Relaxed structures from a DFT study of an adatom of Cr on free-standing monolayer 2H-MoTe2

They can include metastable forms and reference structures, such as a clean host or a free molecule. Learned potentials proposed many of the starting structures, and made any amorphous part.

A slab (CrMo36Te72, charge -1, net moment 7 μB), relaxed in r2SCAN+rVV10:
109
Lattice="21.2375 0 0 -10.6187 18.3922 0 0 0 20" pbc="T T F"
Te -0.004 2.043 7.246
Te 3.543 2.041 7.21
Te 7.081 2.042 7.202
Te 10.618 2.041 7.202
Te 14.157 2.043 7.209
Te 17.701 2.043 7.247
Te -1.77 5.098 7.233
Te 1.768 5.114 7.211
Te 5.308 5.109 7.202
Te 8.849 5.109 7.197
Te 12.39 5.109 7.203
Te 15.929 5.113 7.209
Te -3.537 8.169 7.217
Te -0.002 8.171 7.216
Te 3.537 8.178 7.204
Te 7.078 8.177 7.198
Te 10.62 8.176 7.197
Te 14.162 8.178 7.202
Te -5.307 11.242 7.208
Te -1.769 11.239 7.211
Te 1.767 11.242 7.21
Te 5.306 11.243 7.205
Te 8.85 11.243 7.203
Te 12.393 11.241 7.202
Te -7.081 14.311 7.216
Te -3.54 14.306 7.21
Te 0.001 14.306 7.212
Te 3.543 14.31 7.216
Te 7.075 14.306 7.21
Te 10.623 14.305 7.211
Te -8.86 17.378 7.231
Te -5.314 17.371 7.215
Te -1.769 17.369 7.208
Te 1.777 17.372 7.218
Te 5.319 17.377 7.233
Te 8.848 17.376 7.247
Mo 0.004 -0.002 9.042
Mo 3.54 0.001 9.013
Mo 7.081 0.002 9
Mo 10.617 0.002 9
Mo 14.16 0.009 9.013
Mo 17.693 0 9.042
Mo -1.77 3.071 9.042
Mo 1.795 3.079 9
Mo 5.318 3.066 8.996
Mo 8.851 3.067 8.992
Mo 12.383 3.064 8.996
Mo 15.903 3.08 9.001
Mo 0.001 6.132 9.014
Mo 3.543 6.137 8.997
Mo 7.081 6.133 8.989
Mo 10.617 6.133 8.989
Mo 14.157 6.138 8.996
Mo 17.692 6.128 9.013
Mo -5.311 9.198 9
Mo -1.769 9.199 9.006
Mo 1.771 9.198 9.001
Mo 5.31 9.197 8.993
Mo 8.849 9.196 8.989
Mo 12.389 9.196 8.992
Mo -7.078 12.261 9
Mo -3.539 12.263 9.002
Mo -0.001 12.262 9.003
Mo 3.538 12.262 9.001
Mo 7.078 12.258 8.997
Mo 10.625 12.257 8.997
Mo -8.849 15.328 9.013
Mo -5.306 15.327 9.005
Mo -1.769 15.327 9.002
Mo 1.769 15.326 9.006
Mo 5.311 15.326 9.014
Mo 8.849 15.3 9.001
Te 7.086 2.047 10.789
Te 10.614 2.047 10.789
Te 0.024 2.057 10.829
Te 3.559 2.05 10.798
Te 14.141 2.053 10.801
Te 17.674 2.059 10.827
Te -1.77 5.126 10.819
Te 1.785 5.121 10.799
Te 5.316 5.113 10.784
Te 8.85 5.112 10.782
Te 12.383 5.114 10.783
Te 15.912 5.121 10.801
Te -3.543 8.179 10.796
Te 0.003 8.181 10.799
Te 3.545 8.178 10.789
Te 7.082 8.174 10.783
Te 10.617 8.174 10.782
Te 14.155 8.179 10.789
Te -5.309 11.24 10.792
Te -1.77 11.243 10.796
Te 1.769 11.24 10.793
Te 5.31 11.236 10.789
Te 8.851 11.234 10.785
Te 12.391 11.235 10.789
Te -7.075 14.301 10.796
Te -3.537 14.305 10.796
Te -0.002 14.305 10.796
Te 3.537 14.301 10.799
Te 7.077 14.288 10.8
Te 10.623 14.288 10.799
Te 8.849 17.345 10.829
Te -8.835 17.363 10.818
Te -5.302 17.371 10.796
Te -1.769 17.372 10.792
Te 1.765 17.373 10.796
Te 5.295 17.364 10.819
Cr 19.459 1.032 12.803

A slab (CrMo36Te72, charge -1, net moment 5 μB), relaxed in r2SCAN+rVV10:
109
Lattice="21.2375 0 0 -10.6187 18.3922 0 0 0 20" pbc="T T F"
Te 3.538 2.042 7.323
Te 7.073 2.04 7.314
Te 10.614 2.039 7.304
Te 14.155 2.04 7.314
Te 17.69 2.041 7.323
Te -1.775 5.096 7.325
Te 1.766 5.096 7.325
Te 5.304 5.103 7.313
Te 8.844 5.105 7.304
Te 12.384 5.105 7.305
Te 15.924 5.103 7.313
Te -3.544 8.169 7.309
Te -0.005 8.162 7.314
Te 3.535 8.17 7.309
Te 7.074 8.171 7.304
Te 10.614 8.17 7.304
Te 14.154 8.17 7.305
Te -5.314 11.236 7.308
Te -1.775 11.235 7.31
Te 1.765 11.235 7.31
Te 5.305 11.237 7.308
Te 8.846 11.237 7.314
Te 12.382 11.237 7.314
Te -7.092 14.304 7.326
Te -3.551 14.305 7.315
Te -0.005 14.301 7.309
Te 3.542 14.305 7.315
Te 7.082 14.305 7.326
Te 10.614 14.297 7.323
Te -5.322 17.371 7.325
Te -1.776 17.366 7.309
Te 1.766 17.366 7.309
Te 5.312 17.372 7.326
Te -0.004 2.022 7.379
Te -8.868 17.375 7.379
Te 8.86 17.374 7.379
Mo 3.558 0.023 9.13
Mo 17.672 0.023 9.131
Mo 1.8 3.067 9.13
Mo 5.308 3.064 9.112
Mo 8.849 3.062 9.098
Mo 12.379 3.062 9.098
Mo 15.92 3.063 9.112
Mo 19.428 3.067 9.13
Mo -0.004 6.124 9.115
Mo 3.539 6.132 9.106
Mo 7.078 6.13 9.098
Mo 10.614 6.127 9.095
Mo 14.151 6.129 9.098
Mo 17.689 6.131 9.105
Mo -1.774 9.191 9.102
Mo 1.764 9.191 9.101
Mo 5.306 9.192 9.098
Mo 8.844 9.187 9.098
Mo 12.384 9.187 9.098
Mo 15.922 9.191 9.098
Mo -3.545 12.258 9.102
Mo -0.004 12.258 9.1
Mo 3.535 12.258 9.102
Mo 7.071 12.251 9.106
Mo 10.614 12.254 9.112
Mo 14.157 12.251 9.106
Mo -5.316 15.324 9.116
Mo -1.774 15.323 9.102
Mo 1.765 15.322 9.102
Mo 5.307 15.325 9.115
Mo 8.856 15.289 9.131
Mo 12.371 15.289 9.131
Mo -3.539 18.389 9.106
Mo -0.005 18.39 9.099
Mo 3.528 18.388 9.106
Mo 10.615 18.388 9.192
Te 7.086 2.043 10.895
Te 10.614 2.04 10.892
Te 14.142 2.043 10.896
Te -0.005 2.114 10.944
Te 3.562 2.056 10.933
Te 17.667 2.055 10.933
Te -1.786 5.125 10.909
Te 1.777 5.126 10.909
Te 5.313 5.113 10.896
Te 8.847 5.106 10.888
Te 12.381 5.107 10.888
Te 15.915 5.113 10.896
Te -3.547 8.176 10.894
Te -0.005 8.175 10.898
Te 3.538 8.177 10.894
Te 7.075 8.17 10.891
Te 10.614 8.167 10.889
Te 14.153 8.17 10.891
Te -5.31 11.229 10.895
Te -1.773 11.236 10.892
Te 1.764 11.236 10.892
Te 5.301 11.23 10.895
Te 8.842 11.224 10.896
Te 12.387 11.223 10.896
Te -7.072 14.28 10.909
Te -3.539 14.298 10.897
Te -0.005 14.3 10.893
Te 3.53 14.298 10.897
Te 7.062 14.28 10.909
Te 10.614 14.27 10.934
Te -8.789 17.329 10.945
Te 8.781 17.329 10.944
Te -5.29 17.366 10.91
Te -1.768 17.366 10.894
Te 1.758 17.366 10.894
Te 5.281 17.367 10.909
Cr 21.23 -0.002 12.696

A slab (CrMo36Te72, charge -1, net moment 3 μB), relaxed in HSE06:
109
Lattice="21.0747 0 0 -10.5374 18.2512 0 0 0 20" pbc="T T F"
Te -6.951 14.153 7.335
Te 6.951 14.153 7.335
Te 3.497 2.031 7.426
Te 7.012 2.026 7.417
Te 10.538 2.032 7.399
Te 14.063 2.026 7.417
Te 17.578 2.031 7.425
Te 0 2.1 7.4
Te -1.762 5.083 7.421
Te 1.763 5.083 7.421
Te 5.268 5.071 7.405
Te 8.782 5.073 7.397
Te 12.293 5.073 7.397
Te 15.807 5.071 7.405
Te -3.507 8.115 7.39
Te 0 8.112 7.399
Te 3.508 8.115 7.39
Te 7.024 8.113 7.394
Te 10.537 8.126 7.402
Te 14.051 8.113 7.394
Te -5.251 11.14 7.397
Te -1.748 11.148 7.389
Te 1.749 11.148 7.389
Te 5.251 11.14 7.397
Te 8.772 11.172 7.409
Te 12.303 11.172 7.409
Te -3.497 14.192 7.407
Te 0 14.191 7.39
Te 3.497 14.192 7.407
Te -5.278 17.231 7.419
Te -1.755 17.238 7.396
Te 1.755 17.239 7.396
Te 5.278 17.231 7.419
Te 10.537 14.235 7.476
Te -8.822 17.22 7.53
Te 8.822 17.22 7.53
Mo 3.555 0.028 9.221
Mo 10.538 0.003 9.184
Mo 17.52 0.029 9.221
Mo 8.783 3.047 9.186
Mo 12.292 3.047 9.186
Mo -1.757 3.077 9.224
Mo 1.757 3.078 9.224
Mo 5.257 3.055 9.203
Mo 15.818 3.055 9.203
Mo -3.524 6.109 9.191
Mo 0 6.103 9.2
Mo 3.524 6.109 9.192
Mo 7.028 6.087 9.185
Mo 10.538 6.089 9.182
Mo 14.047 6.087 9.185
Mo -5.258 9.114 9.181
Mo -1.754 9.128 9.183
Mo 1.754 9.128 9.183
Mo 5.258 9.114 9.181
Mo 8.767 9.131 9.183
Mo 12.308 9.131 9.183
Mo 10.537 12.149 9.196
Mo -6.98 12.173 9.189
Mo -3.491 12.153 9.183
Mo 0 12.163 9.18
Mo 3.491 12.153 9.183
Mo 6.98 12.173 9.189
Mo -8.589 15.068 9.212
Mo 8.589 15.068 9.212
Mo -5.261 15.179 9.197
Mo -1.737 15.21 9.184
Mo 1.738 15.21 9.184
Mo 5.261 15.179 9.197
Mo -3.502 18.237 9.193
Mo 3.503 18.237 9.193
Mo 0.001 0.215 9.266
Te 10.537 14.211 10.932
Te -8.751 17.174 10.919
Te 8.752 17.174 10.919
Te 3.521 2.042 11.006
Te 7.028 2.026 10.97
Te 10.538 2.031 10.97
Te 14.047 2.026 10.97
Te 17.554 2.042 11.006
Te -1.776 5.122 10.987
Te 1.776 5.123 10.987
Te 5.277 5.086 10.98
Te 8.785 5.076 10.97
Te 12.29 5.076 10.97
Te 15.798 5.086 10.979
Te -3.51 8.126 10.979
Te 0 8.129 10.978
Te 3.511 8.126 10.979
Te 7.023 8.115 10.97
Te 10.538 8.125 10.961
Te 14.052 8.115 10.97
Te -5.244 11.134 10.97
Te 5.245 11.134 10.969
Te -1.746 11.15 10.974
Te 1.747 11.15 10.974
Te 8.767 11.16 10.969
Te 12.308 11.16 10.968
Te -3.485 14.184 10.968
Te 0 14.188 10.974
Te 3.485 14.184 10.968
Te -5.243 17.221 10.987
Te -1.745 17.234 10.975
Te 1.746 17.234 10.975
Te 5.244 17.221 10.987
Te 0 2.197 11.08
Te -6.927 14.128 11.063
Te 6.928 14.128 11.063
Cr 10.538 18.232 12.665

A slab (CrMo36Te72, charge -2, net moment 6 μB), relaxed in r2SCAN+rVV10:
109
Lattice="21.2375 0 0 -10.6187 18.3922 0 0 0 20" pbc="T T F"
Te 0.001 2.045 7.224
Te 3.543 2.046 7.193
Te 7.082 2.043 7.187
Te 10.62 2.042 7.187
Te 14.158 2.042 7.194
Te 17.704 2.045 7.225
Te -1.766 5.1 7.213
Te 1.773 5.112 7.193
Te 5.311 5.11 7.188
Te 8.852 5.11 7.182
Te 12.392 5.11 7.187
Te 15.931 5.113 7.194
Te -3.535 8.171 7.198
Te 0.001 8.17 7.2
Te 3.54 8.178 7.187
Te 7.081 8.177 7.182
Te 10.622 8.177 7.182
Te 14.163 8.178 7.187
Te -5.305 11.242 7.193
Te -1.767 11.24 7.194
Te 1.771 11.242 7.193
Te 5.309 11.242 7.187
Te 8.851 11.243 7.187
Te 12.394 11.243 7.188
Te -7.08 14.311 7.198
Te -3.539 14.308 7.194
Te 0.002 14.307 7.195
Te 3.545 14.31 7.199
Te 7.078 14.306 7.194
Te 10.623 14.306 7.194
Te -8.855 17.378 7.213
Te -5.314 17.374 7.2
Te -1.768 17.37 7.193
Te 1.777 17.372 7.199
Te 5.322 17.378 7.213
Te 8.853 17.374 7.226
Mo 0.007 0.002 9.017
Mo 3.541 0.011 8.992
Mo 7.082 0.002 8.981
Mo 10.62 0.003 8.981
Mo 14.161 0.003 8.993
Mo 17.699 0 9.017
Mo -1.765 3.071 9.017
Mo 1.794 3.079 8.984
Mo 5.316 3.066 8.978
Mo 8.852 3.068 8.974
Mo 12.385 3.067 8.978
Mo 15.909 3.078 8.983
Mo -3.538 6.131 8.993
Mo 0.009 6.127 8.992
Mo 3.543 6.137 8.978
Mo 7.084 6.134 8.972
Mo 10.62 6.133 8.972
Mo 14.157 6.138 8.978
Mo -5.308 9.198 8.981
Mo -1.768 9.199 8.986
Mo 1.774 9.198 8.981
Mo 5.313 9.198 8.975
Mo 8.852 9.196 8.972
Mo 12.39 9.198 8.974
Mo -7.076 12.263 8.981
Mo -3.536 12.264 8.983
Mo 0.001 12.263 8.983
Mo 3.543 12.262 8.981
Mo 7.078 12.258 8.978
Mo 10.623 12.259 8.978
Mo -8.85 15.327 8.993
Mo -5.307 15.327 8.986
Mo -1.769 15.328 8.983
Mo 1.771 15.327 8.986
Mo 5.313 15.328 8.993
Mo 8.85 15.303 8.983
Te 7.086 2.048 10.768
Te 10.616 2.047 10.768
Te 14.145 2.05 10.777
Te 0.023 2.058 10.8
Te 3.558 2.053 10.78
Te 17.683 2.057 10.802
Te -1.766 5.124 10.794
Te 1.787 5.121 10.78
Te 5.318 5.114 10.763
Te 8.852 5.113 10.762
Te 12.386 5.114 10.764
Te 15.917 5.121 10.777
Te -3.54 8.18 10.775
Te 0.005 8.179 10.773
Te 3.547 8.179 10.768
Te 7.084 8.175 10.762
Te 10.62 8.175 10.762
Te 14.157 8.179 10.768
Te -5.307 11.241 10.77
Te -1.767 11.242 10.774
Te 1.773 11.241 10.771
Te 5.311 11.236 10.768
Te 8.851 11.235 10.764
Te 12.391 11.237 10.767
Te -7.075 14.303 10.775
Te -3.536 14.306 10.774
Te 0 14.306 10.773
Te 3.539 14.302 10.774
Te 7.078 14.29 10.778
Te 10.623 14.29 10.778
Te 8.853 17.35 10.801
Te -8.834 17.366 10.794
Te -5.304 17.374 10.773
Te -1.768 17.372 10.771
Te 1.767 17.372 10.774
Te 5.301 17.366 10.793
Cr 19.48 1.027 12.818

A slab (CrMo36Te72, charge -2, net moment 4 μB), relaxed in r2SCAN+rVV10:
109
Lattice="21.2375 0 0 -10.6187 18.3922 0 0 0 20" pbc="T T F"
Te 3.544 2.042 7.314
Te 7.08 2.043 7.303
Te 10.622 2.042 7.291
Te 14.165 2.043 7.303
Te 17.701 2.043 7.313
Te -1.767 5.097 7.317
Te 1.774 5.096 7.318
Te 5.313 5.104 7.302
Te 8.852 5.107 7.293
Te 12.392 5.107 7.292
Te 15.932 5.105 7.302
Te -3.536 8.172 7.298
Te 0.004 8.165 7.302
Te 3.543 8.171 7.298
Te 7.083 8.173 7.291
Te 10.622 8.173 7.293
Te 14.162 8.173 7.291
Te -5.307 11.239 7.298
Te -1.767 11.238 7.299
Te 1.774 11.237 7.298
Te 5.314 11.239 7.298
Te 8.855 11.24 7.303
Te 12.39 11.24 7.302
Te -7.085 14.309 7.318
Te -3.543 14.307 7.302
Te 0.003 14.305 7.298
Te 3.55 14.308 7.302
Te 7.092 14.309 7.317
Te 10.623 14.302 7.313
Te -5.315 17.374 7.317
Te -1.768 17.369 7.298
Te 1.774 17.369 7.298
Te 5.322 17.375 7.317
Te 0.004 2.022 7.372
Te -8.863 17.379 7.372
Te 8.87 17.379 7.373
Mo 3.561 0.026 9.12
Mo 7.09 0.001 9.092
Mo 10.622 0.003 9.084
Mo 14.155 0 9.092
Mo 17.683 0.026 9.12
Mo 1.806 3.065 9.12
Mo 5.314 3.065 9.099
Mo 8.858 3.064 9.084
Mo 12.387 3.064 9.084
Mo 15.931 3.064 9.098
Mo 19.439 3.065 9.12
Mo -3.542 6.134 9.092
Mo 0.003 6.13 9.102
Mo 3.549 6.134 9.092
Mo 7.085 6.134 9.084
Mo 10.622 6.129 9.08
Mo 14.159 6.133 9.084
Mo -1.764 9.193 9.087
Mo 1.771 9.193 9.087
Mo 5.317 9.192 9.084
Mo 8.85 9.19 9.084
Mo 12.394 9.19 9.084
Mo 15.928 9.192 9.084
Mo -7.074 12.252 9.092
Mo -3.537 12.262 9.087
Mo 0.004 12.26 9.085
Mo 3.543 12.262 9.087
Mo 7.081 12.253 9.092
Mo 10.623 12.259 9.098
Mo -5.305 15.325 9.102
Mo -1.769 15.324 9.087
Mo 1.775 15.324 9.087
Mo 5.313 15.325 9.102
Mo 8.867 15.295 9.12
Mo 12.377 15.297 9.12
Mo 0.004 -0.001 9.188
Te 7.094 2.046 10.88
Te 10.622 2.043 10.875
Te 14.151 2.046 10.879
Te 0.003 2.116 10.932
Te 3.569 2.057 10.92
Te 17.676 2.057 10.92
Te -1.779 5.128 10.892
Te 1.786 5.128 10.892
Te 5.322 5.115 10.88
Te 8.855 5.109 10.871
Te 12.389 5.109 10.871
Te 15.922 5.115 10.879
Te -3.539 8.179 10.877
Te 0.004 8.179 10.882
Te 3.546 8.179 10.877
Te 7.084 8.172 10.875
Te 10.622 8.169 10.871
Te 14.161 8.172 10.875
Te -5.302 11.232 10.877
Te -1.766 11.239 10.874
Te 1.773 11.238 10.874
Te 5.309 11.232 10.876
Te 8.85 11.226 10.879
Te 12.394 11.226 10.88
Te -7.064 14.282 10.892
Te -3.53 14.3 10.882
Te 0.003 14.303 10.874
Te 3.538 14.3 10.882
Te 7.07 14.282 10.893
Te 10.622 14.274 10.92
Te -8.781 17.332 10.932
Te 8.788 17.332 10.931
Te -5.281 17.369 10.893
Te -1.759 17.368 10.877
Te 1.766 17.368 10.877
Te 5.288 17.369 10.892
Cr 0.002 -0.002 12.709

A slab (CrMo36Te72, net moment 2 μB), relaxed in r2SCAN+rVV10:
109
Lattice="21.2375 0 0 -10.6187 18.3922 0 0 0 20" pbc="T T F"
Te 0.004 2.206 8.089
Te -6.94 14.229 8.096
Te 6.94 14.224 8.082
Te 7.082 2.044 8.216
Te 10.623 2.049 8.205
Te 14.164 2.046 8.217
Te 3.541 2.068 8.207
Te 17.703 2.071 8.204
Te 5.321 5.12 8.201
Te 8.857 5.11 8.206
Te 12.39 5.11 8.206
Te 15.925 5.121 8.203
Te -1.78 5.151 8.212
Te 1.788 5.15 8.21
Te -3.53 8.181 8.2
Te 0.003 8.188 8.204
Te 3.537 8.18 8.198
Te 7.079 8.165 8.201
Te 10.624 8.178 8.218
Te 14.167 8.166 8.205
Te -5.28 11.211 8.216
Te -1.757 11.236 8.205
Te 1.763 11.236 8.202
Te 5.286 11.209 8.209
Te 8.833 11.23 8.206
Te 12.415 11.232 8.209
Te -3.497 14.3 8.214
Te 0.003 14.299 8.198
Te 3.501 14.299 8.209
Te -5.287 17.358 8.208
Te -1.755 17.373 8.202
Te 1.762 17.374 8.2
Te 5.293 17.36 8.203
Te 10.621 14.29 8.268
Te -8.834 17.38 8.268
Te 8.837 17.381 8.266
Mo 3.605 0.037 10.002
Mo 10.624 0.007 10.002
Mo 17.64 0.038 9.996
Mo 0.005 0.392 9.999
Mo -1.749 3.103 10.001
Mo 1.757 3.105 10
Mo 5.306 3.088 10
Mo 8.857 3.069 10.002
Mo 12.388 3.07 10.003
Mo 15.941 3.088 10.002
Mo 7.087 6.131 10.001
Mo 10.623 6.128 10.003
Mo 14.158 6.13 10.004
Mo -3.553 6.156 10.004
Mo 0.005 6.158 10.002
Mo 3.561 6.155 10.001
Mo -5.294 9.172 10.006
Mo -1.764 9.199 10.005
Mo 1.772 9.2 10.003
Mo 5.304 9.172 10.001
Mo 8.831 9.194 10.001
Mo 12.414 9.195 10.005
Mo 10.623 12.192 10.001
Mo -7.036 12.26 10.006
Mo -3.515 12.252 10.005
Mo 0.005 12.261 10.003
Mo 3.522 12.251 10
Mo 7.043 12.261 9.997
Mo -8.507 15.134 10.011
Mo 8.516 15.133 9.986
Mo -5.282 15.296 10.005
Mo -1.738 15.332 10.003
Mo 1.746 15.333 10.001
Mo 5.292 15.296 9.996
Cr 10.623 16.35 9.997
Mo -3.522 18.378 10.001
Mo 3.53 18.377 10
Te 10.625 14.292 11.73
Te -8.83 17.381 11.731
Te 8.843 17.381 11.727
Te 7.081 2.045 11.786
Te 10.623 2.049 11.798
Te 14.165 2.044 11.786
Te 3.542 2.069 11.795
Te 17.705 2.067 11.794
Te -1.779 5.148 11.792
Te 1.788 5.149 11.792
Te 5.32 5.119 11.801
Te 8.855 5.109 11.798
Te 12.389 5.109 11.8
Te 15.926 5.119 11.803
Te -3.529 8.179 11.81
Te 0.005 8.187 11.803
Te 3.538 8.18 11.806
Te 7.079 8.166 11.802
Te 10.621 8.178 11.788
Te 14.166 8.165 11.805
Te -5.279 11.21 11.796
Te -1.755 11.237 11.804
Te 1.766 11.237 11.802
Te 5.289 11.212 11.79
Te 8.831 11.233 11.794
Te 12.412 11.232 11.799
Te -3.494 14.301 11.795
Te 0.005 14.301 11.807
Te 3.506 14.301 11.789
Te -5.286 17.361 11.797
Te -1.754 17.375 11.801
Te 1.764 17.374 11.801
Te 5.297 17.358 11.792
Te 0.004 2.205 11.911
Te -6.933 14.226 11.918
Te 6.95 14.231 11.905

A slab (CrMo36Te72, net moment 2 μB), relaxed in HSE06:
109
Lattice="21.0747 0 0 -10.5374 18.2512 0 0 0 20" pbc="T T F"
Te 0.002 2.196 8.093
Te -6.876 14.111 8.099
Te 6.881 14.11 8.088
Te 7.026 2.026 8.231
Te 10.538 2.032 8.216
Te 14.051 2.029 8.228
Te 3.516 2.056 8.218
Te 17.562 2.06 8.212
Te -1.77 5.112 8.223
Te 1.772 5.111 8.222
Te 5.278 5.08 8.212
Te 8.785 5.067 8.218
Te 12.291 5.068 8.216
Te 15.798 5.084 8.211
Te -3.504 8.116 8.21
Te 0.001 8.123 8.214
Te 3.506 8.114 8.209
Te 7.019 8.097 8.21
Te 10.539 8.111 8.23
Te 14.058 8.099 8.214
Te -5.237 11.119 8.226
Te -1.744 11.146 8.216
Te 1.746 11.146 8.212
Te 5.24 11.119 8.219
Te 8.757 11.135 8.213
Te 12.322 11.136 8.217
Te -3.467 14.186 8.225
Te 0 14.186 8.208
Te 3.468 14.187 8.219
Te -5.238 17.221 8.217
Te -1.741 17.237 8.213
Te 1.741 17.238 8.209
Te 5.241 17.224 8.21
Te 10.541 14.156 8.276
Te -8.744 17.254 8.276
Te 8.75 17.257 8.273
Mo 3.593 0.042 10.004
Mo 10.539 0.005 10.006
Mo 17.484 0.045 9.996
Mo 0.005 0.4 9.999
Mo 8.788 3.044 10.007
Mo 12.289 3.045 10.005
Mo -1.739 3.08 10.001
Mo 1.741 3.082 10.003
Mo 5.263 3.066 10.006
Mo 15.816 3.068 10.003
Mo 0.002 6.11 10.006
Mo 3.532 6.106 10.006
Mo 7.03 6.081 10.006
Mo 10.539 6.077 10.007
Mo 14.046 6.081 10.007
Mo 17.544 6.108 10.006
Mo -1.752 9.126 10.009
Mo 1.755 9.127 10.006
Mo 5.259 9.097 10.004
Mo 8.755 9.119 10.004
Mo 12.321 9.119 10.007
Mo 15.819 9.097 10.009
Mo 10.54 12.076 10.001
Mo -6.981 12.16 10.006
Mo -3.487 12.153 10.009
Mo 0.003 12.164 10.007
Mo 3.49 12.154 10.003
Mo 6.984 12.162 9.999
Mo -8.433 15.009 10.003
Mo 8.437 15.009 9.993
Mo -5.239 15.175 10.007
Mo -1.724 15.212 10.008
Mo 1.727 15.214 10.003
Mo 5.245 15.176 9.997
Cr 10.538 16.224 9.996
Mo -3.493 18.231 10.007
Mo 3.495 18.23 10.001
Te 10.538 14.159 11.721
Te -8.747 17.253 11.724
Te 8.75 17.255 11.718
Te 7.025 2.027 11.783
Te 10.539 2.031 11.796
Te 14.053 2.026 11.777
Te 3.513 2.056 11.792
Te 17.563 2.055 11.788
Te -1.77 5.108 11.786
Te 1.772 5.109 11.789
Te 5.277 5.08 11.8
Te 8.785 5.068 11.796
Te 12.291 5.067 11.796
Te 15.799 5.08 11.8
Te -3.504 8.114 11.806
Te 0.002 8.121 11.8
Te 3.508 8.115 11.803
Te 7.019 8.099 11.799
Te 10.537 8.113 11.781
Te 14.056 8.098 11.802
Te -5.24 11.12 11.791
Te -1.743 11.147 11.801
Te 1.75 11.148 11.799
Te 5.243 11.122 11.784
Te 8.756 11.139 11.789
Te 12.318 11.138 11.793
Te -3.467 14.187 11.791
Te 0.004 14.187 11.804
Te 3.474 14.189 11.783
Te -5.24 17.223 11.795
Te -1.739 17.238 11.801
Te 1.745 17.238 11.798
Te 5.245 17.222 11.786
Te 0.001 2.192 11.909
Te -6.88 14.112 11.912
Te 6.885 14.114 11.903

A slab (CrMo36Te72, net moment 2 μB), relaxed in HSE06:
109
Lattice="21.0747 0 0 -10.5374 18.2512 0 0 0 20" pbc="T T F"
Te -6.944 14.149 7.325
Te 6.944 14.149 7.325
Te 3.503 2.036 7.435
Te 7.016 2.028 7.429
Te 10.538 2.034 7.407
Te 14.06 2.028 7.429
Te 17.573 2.037 7.435
Te 0 2.109 7.397
Te -1.766 5.082 7.435
Te 1.766 5.082 7.435
Te 5.273 5.072 7.412
Te 8.783 5.072 7.405
Te 12.292 5.072 7.405
Te 15.803 5.072 7.413
Te -3.509 8.115 7.399
Te 0 8.111 7.408
Te 3.509 8.115 7.399
Te 7.024 8.108 7.4
Te 10.538 8.122 7.413
Te 14.051 8.108 7.401
Te -5.255 11.139 7.41
Te 5.255 11.139 7.409
Te -1.75 11.15 7.399
Te 1.75 11.15 7.399
Te 8.77 11.163 7.414
Te 12.305 11.163 7.415
Te -3.498 14.197 7.421
Te 0 14.193 7.399
Te 3.498 14.197 7.421
Te -5.271 17.233 7.427
Te -1.751 17.242 7.405
Te 1.752 17.242 7.405
Te 5.272 17.233 7.427
Te 10.538 14.228 7.502
Te -8.819 17.222 7.556
Te 8.82 17.222 7.556
Mo 3.571 0.036 9.235
Mo 10.538 0.006 9.195
Mo 17.504 0.036 9.234
Mo 8.786 3.048 9.197
Mo 12.289 3.049 9.197
Mo -1.758 3.067 9.238
Mo 1.759 3.067 9.238
Mo 5.258 3.059 9.215
Mo 15.818 3.059 9.215
Mo 0 6.101 9.211
Mo 3.53 6.108 9.202
Mo 7.03 6.086 9.195
Mo 10.538 6.086 9.193
Mo 14.045 6.086 9.196
Mo 17.545 6.108 9.202
Mo -1.755 9.128 9.193
Mo 1.755 9.128 9.193
Mo 5.263 9.11 9.191
Mo 8.764 9.129 9.193
Mo 12.311 9.129 9.193
Mo 15.812 9.11 9.191
Mo 10.537 12.126 9.207
Mo -6.991 12.179 9.2
Mo -3.496 12.155 9.193
Mo 0 12.165 9.191
Mo 3.496 12.155 9.193
Mo 6.991 12.179 9.2
Mo -8.554 15.043 9.225
Mo 8.554 15.043 9.224
Mo -5.273 15.187 9.21
Mo -1.736 15.216 9.195
Mo 1.736 15.216 9.195
Mo 5.274 15.188 9.209
Mo -3.5 18.236 9.205
Mo 3.501 18.235 9.205
Mo 0 0.254 9.289
Te 10.538 14.202 10.933
Te -8.743 17.171 10.923
Te 8.744 17.17 10.922
Te 3.527 2.048 11.021
Te 7.032 2.029 10.981
Te 10.538 2.033 10.985
Te 14.043 2.029 10.981
Te 17.548 2.048 11.021
Te -1.781 5.125 10.997
Te 1.781 5.125 10.996
Te 5.281 5.089 10.994
Te 8.786 5.075 10.983
Te 12.289 5.075 10.984
Te 15.794 5.089 10.994
Te -3.512 8.127 10.99
Te 0 8.13 10.989
Te 3.512 8.127 10.99
Te 7.024 8.111 10.984
Te 10.538 8.121 10.971
Te 14.052 8.111 10.984
Te -5.248 11.132 10.978
Te 5.248 11.132 10.977
Te -1.748 11.152 10.984
Te 1.748 11.152 10.984
Te 8.764 11.151 10.983
Te 12.311 11.151 10.984
Te -3.485 14.188 10.976
Te 0 14.189 10.986
Te 3.485 14.188 10.976
Te -5.235 17.223 11.003
Te -1.741 17.237 10.99
Te 1.742 17.237 10.99
Te 5.236 17.223 11.003
Te 0 2.221 11.117
Te -6.92 14.121 11.096
Te 6.92 14.121 11.096
Cr 10.536 18.223 12.675
